Relaxed structures from a DFT study of a Ge dangling bond (backed by three Ge) near the interface of SiO2 on Ge(001)

They can include metastable forms and reference structures, such as a clean host or a free molecule. Learned potentials proposed many of the starting structures, and made any amorphous part.

A reaction's end (FGe96H4O71Si30, net moment 1 μB), relaxed in HSE06:
202
Lattice="11.3532 0 0 0 11.3532 0 -0.0758 -0.4005 28.642" pbc="T T T"
O 11.325 5.701 0.387
O 5.638 11.213 0.381
Ge 9.842 10.107 0.636
Ge 6.934 6.864 0.804
Ge 10.267 4.376 0.877
Ge 4.51 10.039 1.048
Ge 6.689 1.111 1.05
Ge 2.002 1.84 1.105
Ge 3.648 3.681 1.054
Ge 1.135 6.786 1.147
Ge 8.425 5.453 2.158
Ge 11.172 8.57 2.157
Ge 0.049 2.733 2.289
Ge 5.648 8.325 2.319
Ge 8.437 11.262 2.264
Ge 5.455 2.713 2.377
Ge 2.704 5.457 2.43
Ge 2.853 11.281 2.37
Ge 9.812 7.012 3.578
Ge 1.328 9.828 3.648
Ge 9.892 1.319 3.651
Ge 7.02 4.101 3.663
Ge 4.184 6.93 3.712
Ge 7.093 9.767 3.715
Ge 4.214 1.257 3.886
Ge 1.315 4.105 3.879
Ge 8.452 2.704 5.09
Ge 5.631 5.53 5.114
Ge 11.213 5.61 5.106
Ge 2.74 8.382 5.079
Ge 8.474 8.352 5.13
Ge 11.288 11.237 5.095
Ge 2.765 2.683 5.239
Ge 5.666 11.167 5.176
Ge 9.831 4.158 6.523
Ge 1.329 6.977 6.535
Ge 7.029 6.954 6.538
Ge 4.17 9.77 6.531
Ge 9.887 9.795 6.531
Ge 1.324 1.262 6.58
Ge 7.068 1.276 6.554
Ge 4.217 4.127 6.571
Ge 11.263 2.727 7.929
Ge 2.763 5.546 7.947
Ge 5.596 8.359 7.937
Ge 5.629 2.691 7.972
Ge 8.428 5.543 7.97
Ge 11.292 8.393 7.978
Ge 2.759 11.193 7.961
Ge 8.465 11.202 7.961
Ge 9.873 1.3 9.348
Ge 4.186 1.257 9.369
Ge 1.354 4.102 9.366
Ge 7.035 4.12 9.396
Ge 4.188 6.957 9.364
Ge 9.859 6.96 9.388
Ge 1.348 9.806 9.409
Ge 7.003 9.788 9.359
Ge 11.278 -0.085 10.788
Ge 2.767 2.664 10.791
Ge 8.458 2.677 10.778
Ge 5.594 5.537 10.784
Ge 11.281 5.514 10.78
Ge 2.795 8.385 10.779
Ge 8.423 8.388 10.791
Ge 5.586 11.19 10.798
Ge 1.394 6.941 12.146
Ge 7.042 1.246 12.18
Ge 4.215 4.071 12.185
Ge 9.882 4.068 12.207
Ge 6.992 6.975 12.209
Ge 9.822 9.88 12.181
Ge 1.339 1.281 12.263
Ge 4.167 9.789 12.259
Ge 11.276 8.405 13.433
Ge 8.414 5.493 13.531
Ge 5.667 2.658 13.593
Ge 2.796 5.497 13.554
Ge 2.735 -0.153 13.69
Ge 8.388 -0.129 13.693
Ge 11.276 2.679 13.709
Ge 5.58 8.379 13.685
Ge 9.868 6.976 14.772
Ge 4.21 1.294 15.012
Ge 7.058 4.086 14.993
Ge 4.12 6.946 15.041
Ge 9.812 1.267 15.145
Ge 1.334 4.202 15.051
Ge 6.961 9.798 15.154
Ge 1.773 10.203 15.729
Ge 0.302 6.148 16.161
Ge 2.156 7.834 16.23
Ge 3.05 3.009 16.297
Ge 5.456 5.327 16.325
Ge 8.704 8.477 16.251
Ge 8.778 3.079 16.409
H 9.88 4.136 16.528
Ge 5.55 -0.077 16.556
Ge 10.977 10.973 16.559
O 10.041 9.498 16.739
H 2.716 10.83 16.773
O 4.216 4.204 16.887
O 6.681 1.031 17.339
O 6.431 5.743 17.749
O 8.281 7.654 17.741
O 2.432 2.342 17.824
O 10.883 6.056 17.757
F 2.596 7.896 17.924
O 4.671 10.52 17.912
O 8.382 2.76 18.11
O 5.742 8.17 18.136
O 11.149 0.083 18.262
Si 6.938 7.119 18.44
Si 7.078 1.951 18.613
O 1.3 4.53 18.73
O 5.896 2.958 19.011
Si 5.187 9.421 18.989
Si 2.219 3.273 19.125
Si 0.16 5.581 19.167
O 8.94 10.494 19.41
Si 10.529 10.742 19.586
O 3.582 3.883 19.699
O 6.402 10.014 19.845
O 7.349 1.101 19.947
O 0.779 6.853 19.937
O 11.14 9.281 19.873
O 7.271 7.024 20.038
O 4.094 8.912 20.035
O 10.408 4.851 20.076
Si 5.096 3.727 20.16
O 1.569 2.418 20.331
Si 7.646 10.906 20.268
O 5.623 5.206 20.437
O 10.807 0.355 20.848
Si 0.516 8.197 20.784
Si 6.894 5.882 21.131
O 9.543 2.631 21.256
Si 9.586 4.245 21.315
O 8.09 4.815 21.257
O 1.88 8.867 21.338
Si 3.418 8.394 21.389
O 3.392 6.769 21.504
O 5.163 2.998 21.604
O 1.686 4.547 21.834
O 7.888 10.697 21.84
Si 1.619 2.905 21.878
Si 10.435 1.464 21.95
O 11.051 7.735 22.114
Si 2.667 5.692 22.479
O 0.375 2.185 22.588
O 6.489 6.384 22.627
O 2.901 2.416 22.709
O 10.316 4.643 22.709
O 4.184 9.062 22.651
Si 4.252 3.272 22.915
Si 8.187 0.103 23.23
O 9.668 0.727 23.17
O 3.853 4.826 23.175
O 7.162 1.328 23.449
O 1.748 6.578 23.473
O 4.865 0.137 23.591
Si 0.36 7.424 23.563
Si 4.352 10.004 23.951
O 8.329 5.369 24.129
O 5.056 2.716 24.176
Si 9.913 5.17 24.175
Si 7.059 6.335 24.152
Si 5.776 1.281 24.266
O 0.631 8.85 24.257
O 10.679 6.563 24.45
O 7.966 10.393 24.421
O 7.526 7.826 24.521
O 2.912 10.194 24.641
O 5.492 9.395 24.939
Si 7.092 9.243 25.141
Si 1.632 9.505 25.32
O 10.213 4.145 25.394
O 6.134 5.746 25.369
O 6.069 1.03 25.843
O 8.286 2.458 26.078
O 0.797 10.577 26.209
O 2.202 8.32 26.263
Si 9.198 3.704 26.576
H 9.637 7.861 26.65
O 7.508 9.245 26.714
Si 6.866 2.084 26.778
Si 6.538 5.007 26.773
O 6.008 3.474 26.852
O 8.167 4.935 26.92
Si 8.661 8.483 27.569
Si 0.816 10.86 27.805
O 9.942 3.258 27.93
Si 2.441 8.353 27.85
O 1.678 0.843 28.079
O 5.951 5.793 28.069
O 7.193 1.504 28.233
O 3.943 8.798 28.213
H 3.933 3.633 28.261
O 2.069 6.914 28.44
O 1.466 9.512 28.483
O 10.754 -0.324 28.561
O 8.073 7.443 28.638

A reaction's end (FGe96H3O71Si30), relaxed in HSE06:
201
Lattice="11.3532 0 0 0 11.3532 0 -0.0758 -0.4005 28.642" pbc="T T T"
O 11.322 5.707 0.393
O 5.636 11.212 0.385
Ge 9.841 10.105 0.649
Ge 6.929 6.866 0.802
Ge 10.271 4.379 0.89
Ge 6.696 1.108 1.042
Ge 2.003 1.845 1.107
Ge 3.648 3.687 1.052
Ge 4.51 10.039 1.055
Ge 1.136 6.791 1.152
Ge 8.431 5.469 2.159
Ge 11.177 8.574 2.168
Ge 0.053 2.737 2.299
Ge 5.649 8.326 2.325
Ge 8.438 11.264 2.272
Ge 5.464 2.719 2.366
Ge 2.707 5.461 2.433
Ge 2.856 11.288 2.373
Ge 9.816 7.019 3.588
Ge 9.893 1.324 3.658
Ge 7.023 4.111 3.659
Ge 4.184 6.936 3.719
Ge 1.332 9.838 3.654
Ge 7.094 9.769 3.721
Ge 4.223 1.266 3.882
Ge 1.319 4.111 3.885
Ge 8.453 2.715 5.091
Ge 5.633 5.535 5.116
Ge 11.217 5.616 5.113
Ge 2.741 8.391 5.084
Ge 8.476 8.358 5.138
Ge 11.292 11.246 5.102
Ge 2.772 2.688 5.241
Ge 5.668 11.173 5.179
Ge 9.831 4.165 6.529
Ge 1.332 6.986 6.539
Ge 7.029 6.959 6.545
Ge 4.171 9.779 6.537
Ge 9.892 9.802 6.534
Ge 1.327 1.274 6.588
Ge 7.071 1.284 6.554
Ge 4.22 4.133 6.574
Ge 11.264 2.74 7.94
Ge 2.767 5.556 7.948
Ge 5.593 8.364 7.942
Ge 5.632 2.697 7.974
Ge 8.429 5.55 7.979
Ge 11.292 8.398 7.983
Ge 2.76 11.203 7.968
Ge 8.472 11.211 7.959
Ge 7.012 9.791 9.35
Ge 4.19 1.269 9.375
Ge 9.872 1.308 9.354
Ge 1.352 4.128 9.372
Ge 7.034 4.125 9.404
Ge 4.188 6.961 9.375
Ge 9.859 6.965 9.396
Ge 1.347 9.813 9.411
Ge 11.275 -0.082 10.79
Ge 2.768 2.689 10.788
Ge 8.456 2.686 10.79
Ge 5.596 5.539 10.8
Ge 11.292 5.537 10.8
Ge 2.788 8.388 10.785
Ge 8.418 8.397 10.79
Ge 5.603 11.194 10.788
Ge 1.345 1.296 12.246
Ge 7.035 1.252 12.189
Ge 4.199 4.091 12.205
Ge 9.887 4.077 12.208
Ge 1.372 6.982 12.183
Ge 6.997 6.978 12.219
Ge 4.183 9.795 12.237
Ge 9.81 9.878 12.175
Ge 8.433 5.505 13.546
Ge 11.278 8.479 13.491
Ge 5.631 2.639 13.603
Ge 2.787 5.53 13.586
Ge 2.741 -0.156 13.655
Ge 8.398 -0.12 13.696
Ge 11.282 2.681 13.705
Ge 5.577 8.384 13.685
Ge 9.893 6.983 14.806
Ge 4.169 1.261 15.043
Ge 7.073 4.057 14.983
Ge 1.33 4.199 15.06
Ge 4.167 6.936 15.086
Ge 1.315 9.784 15.074
Ge 6.964 9.799 15.141
Ge 9.841 1.265 15.156
Ge 0.328 6.139 16.2
Ge 2.196 7.828 16.244
Ge 3.032 2.996 16.308
Ge 5.489 5.287 16.333
Ge 8.677 8.465 16.267
Ge 8.784 3.06 16.416
Ge 5.524 -0.111 16.545
Ge 11.002 10.906 16.506
H 9.87 4.129 16.556
O 9.943 9.541 16.818
O 4.215 4.19 16.861
O 6.606 1.032 17.344
O 2.43 2.344 17.845
O 6.456 5.679 17.772
O 10.857 6.053 17.772
O 8.223 7.665 17.757
O 4.606 10.439 17.843
F 2.509 8.236 17.911
O 8.356 2.727 18.105
O 5.647 8.058 18.148
O -0.027 -0.017 18.195
Si 6.905 7.078 18.459
Si 7.03 1.952 18.606
O 1.238 4.495 18.752
Si 5.176 9.383 18.94
O 5.874 2.989 19.002
Si 2.22 3.284 19.14
Si 0.133 5.583 19.183
O 9.002 10.634 19.33
Si 10.601 10.756 19.528
O 3.572 3.976 19.642
O 6.492 9.978 19.637
O 7.278 1.098 19.943
O 0.792 6.856 19.921
O 11.092 9.269 19.902
Si 5.064 3.748 20.148
O 10.375 4.892 20.11
O 7.263 7.003 20.054
O 4.154 8.962 20.09
Si 7.665 10.908 20.177
O 1.655 2.414 20.377
O 5.611 5.205 20.49
O 10.904 0.408 20.756
Si 0.521 8.195 20.779
O 9.552 2.629 21.231
Si 6.89 5.877 21.167
Si 9.574 4.242 21.339
O 8.072 4.797 21.301
O 1.886 8.884 21.305
Si 3.423 8.413 21.403
O 3.393 6.787 21.505
O 5.071 2.966 21.563
O 7.869 10.638 21.748
Si 10.46 1.456 21.892
Si 1.634 2.913 21.92
O 1.702 4.556 21.853
O 11.083 7.715 22.117
Si 2.688 5.703 22.49
O 0.366 2.189 22.582
O 10.311 4.623 22.734
O 6.497 6.395 22.66
O 4.155 9.062 22.692
O 2.878 2.441 22.819
Si 4.253 3.277 22.926
Si 8.191 0.05 23.134
O 9.681 0.652 23.059
O 3.884 4.841 23.174
O 7.186 1.29 23.372
O 1.775 6.583 23.495
O 4.865 0.149 23.574
Si 0.384 7.424 23.572
Si 4.349 10.026 23.97
O 5.131 2.73 24.141
Si 5.819 1.277 24.221
Si 9.923 5.174 24.196
O 8.339 5.375 24.159
Si 7.059 6.326 24.187
O 0.653 8.859 24.25
O 7.974 10.355 24.337
O 10.697 6.566 24.454
O 7.515 7.811 24.582
O 2.918 10.231 24.677
O 5.499 9.423 24.948
Si 7.1 9.26 25.134
Si 1.635 9.519 25.33
O 10.23 4.162 25.423
O 6.131 5.719 25.39
O 6.121 1.016 25.794
O 8.312 2.456 26.072
O 0.782 10.576 26.219
O 2.204 8.33 26.268
Si 9.21 3.703 26.593
H 9.638 7.887 26.654
O 7.545 9.326 26.697
Si 6.892 2.061 26.76
Si 6.537 4.978 26.793
O 6.019 3.44 26.855
O 8.166 4.92 26.945
Si 8.656 8.513 27.562
Si 0.811 10.863 27.814
O 9.947 3.25 27.948
Si 2.441 8.356 27.855
O 1.672 0.848 28.082
O 5.939 5.748 28.095
O 7.212 1.464 28.209
O 3.944 8.792 28.222
H 3.922 3.64 28.257
O 2.061 6.917 28.438
O 1.47 9.517 28.49
O 10.753 -0.325 28.577
O 8.015 7.461 28.584
